Relaxed structures: InP0.0625Sb0.9375/Zn0.0625Cd0.5625Mg0.375Te on MgTe(110)

Each layer is strained to the substrate's lattice, and an alloy is one quasirandom cell.

A superlattice of the two layers (Cd18In32Mg12P2Sb30Te32Zn2), relaxed in r2SCAN:
128
Lattice="9.1245 0 0 0 12.904 0 0 0 36.7659" pbc="T T T"
Sb 2.25 4.801 1.11
Sb 6.877 4.801 1.144
Sb 2.244 11.362 1.134
Sb 6.884 11.355 1.119
In 4.565 -0.001 1.229
In 0 6.452 1.206
In 4.563 6.378 1.267
In 0 0.122 1.418
Sb 4.565 1.712 3.444
In 2.137 3.199 3.434
Sb 4.563 8.141 3.446
Sb 0.002 8.153 3.434
In 2.287 9.783 3.443
In 6.841 9.782 3.436
P 0.002 1.695 3.479
In 6.993 3.198 3.456
In 0.002 0.192 5.617
In 4.564 0.083 5.735
Sb 2.259 4.863 5.724
Sb 6.869 4.867 5.734
In 0.003 6.53 5.735
In 4.563 6.491 5.725
Sb 2.256 11.396 5.739
Sb 6.872 11.396 5.735
Sb 4.563 8.129 8.049
Sb 0.002 1.662 8.054
Sb 4.564 1.681 8.051
In 2.271 3.302 8.062
In 6.857 3.301 8.062
Sb 0.002 8.13 8.051
In 2.264 9.79 8.062
In 6.863 9.79 8.063
In 4.564 0.079 10.365
Sb 2.259 4.861 10.4
Sb 6.868 4.866 10.39
In 0.003 6.526 10.362
In 4.563 6.488 10.369
Sb 2.255 11.396 10.386
Sb 6.873 11.396 10.391
In 0.002 0.192 10.493
P 0.001 1.689 12.63
Sb 4.565 1.693 12.662
In 2.139 3.186 12.686
In 6.99 3.184 12.663
Sb 0.002 8.133 12.671
Sb 4.562 8.125 12.651
In 2.285 9.761 12.671
In 6.841 9.76 12.68
In 9.122 0.223 14.776
Sb 6.877 4.88 14.928
In 4.563 6.487 14.933
Sb 2.247 11.422 14.938
In 4.566 0.095 14.97
Sb 2.249 4.878 14.965
In 0 6.564 15.003
Sb 6.879 11.41 14.959
Sb 9.123 1.613 17.235
In 2.274 3.228 17.238
In 6.851 3.231 17.191
In 2.248 9.683 17.152
In 6.876 9.681 17.193
Sb 4.565 1.636 17.316
Sb 4.556 8.085 17.258
Sb 0.006 8.035 17.386
Cd 0.018 0.009 19.506
Cd 4.546 0.01 19.55
Cd 4.524 6.471 19.526
Te 6.852 4.817 19.574
Mg 0.026 6.39 19.636
Te 2.284 11.192 19.597
Te 6.842 11.228 19.626
Te 2.269 4.719 19.709
Te 0.105 1.598 21.877
Te 4.455 1.633 21.878
Zn 2.27 3.149 21.879
Cd 6.85 3.141 21.866
Te 4.561 8.012 21.917
Te 9.122 7.993 21.901
Mg 2.277 9.576 21.869
Mg 6.845 9.584 21.879
Te 2.275 4.726 24.037
Te 6.845 4.823 24.136
Mg 0.022 6.363 24.144
Mg 4.536 6.355 24.139
Te 2.241 11.217 24.107
Te 6.872 11.246 24.106
Mg 0.01 12.862 24.134
Cd 4.541 12.851 24.139
Te 0.001 1.519 26.426
Te 4.56 1.556 26.449
Cd 2.27 3.196 26.431
Cd 6.854 3.185 26.432
Te 0.006 7.92 26.447
Te 4.554 7.945 26.425
Cd 2.272 9.606 26.426
Cd 6.85 9.613 26.43
Te 6.876 4.804 28.736
Te 2.244 4.707 28.832
Mg 0.023 6.389 28.765
Cd 4.532 6.373 28.784
Te 2.277 11.19 28.758
Te 6.845 11.222 28.762
Cd 0.016 12.88 28.79
Cd 4.545 12.864 28.766
Te 4.456 1.655 31.026
Zn 2.27 3.178 31.015
Cd 6.854 3.165 31.028
Te 9.122 7.999 31.025
Mg 2.273 9.59 31.021
Mg 6.85 9.599 31.014
Te 0.108 1.617 31.1
Te 4.563 8.026 31.084
Te 2.285 4.732 33.168
Te 6.872 11.243 33.245
Te 6.839 4.822 33.31
Mg 0.022 6.347 33.26
Mg 4.538 6.367 33.315
Te 2.244 11.199 33.272
Mg 0.016 12.842 33.342
Cd 4.539 12.835 33.27
Te 0.004 7.97 35.542
Te 4.561 1.554 35.585
Cd 2.268 3.239 35.586
Cd 6.86 3.223 35.64
Te 4.561 7.977 35.624
Cd 6.862 9.702 35.642
Te 0.005 1.519 35.652
Cd 2.267 9.693 35.679
